Relaxed structures from a DFT study of gaseous SiH2(NSi2H6); name: (disilylamido)dihydridosilicon

They can include metastable forms and fragments. An ion may have rearranged or come apart. Learned potentials proposed many of the starting structures.

The neutral form of SiH2(NSi2H6) (8 H, 1 N and 3 Si atoms, doublet), relaxed in ωB97X-D3(BJ):
12
pbc="F F F"
Si -1.703 0.551 0.768
H -1.458 1.608 1.793
H -2.49 1.105 -0.375
Si -0.02 -0.263 -1.592
N -0.196 -0.017 0.121
Si 1.145 -0.407 1.154
H -1.166 -1.036 -2.127
H 1.238 -1.022 -1.804
H 0.061 1.027 -2.317
H 1.473 -1.852 1.083
H 0.767 -0.055 2.544
H 2.349 0.361 0.752

The cation of SiH2(NSi2H6) (8 H, 1 N and 3 Si atoms, charge +1, singlet), relaxed in ωB97X-D3(BJ):
12
pbc="F F F"
Si -1.623 0.616 0.68
H -1.743 0.913 2.113
H -2.766 0.795 -0.223
Si 0.047 -0.295 -1.669
N -0.204 0.077 0.086
Si 1.255 -0.198 1.124
H -1.3 -0.261 -2.272
H 0.665 -1.632 -1.701
H 0.936 0.754 -2.196
H 1.444 -1.656 1.202
H 0.927 0.408 2.429
H 2.362 0.48 0.428

The anion of SiH2(NSi2H6) (8 H, 1 N and 3 Si atoms, charge -1, singlet), relaxed in ωB97X-D3(BJ):
12
pbc="F F F"
Si -1.678 0.458 1.026
H -1.793 1.889 0.464
H -2.598 -0.142 -0.057
Si 0.05 0.179 -1.479
N -0.055 0.008 0.202
Si 1.124 -0.613 1.248
H -0.872 -0.721 -2.235
H 1.429 -0.145 -1.979
H -0.246 1.564 -1.948
H 0.74 -1.89 1.921
H 1.515 0.323 2.344
H 2.384 -0.911 0.492
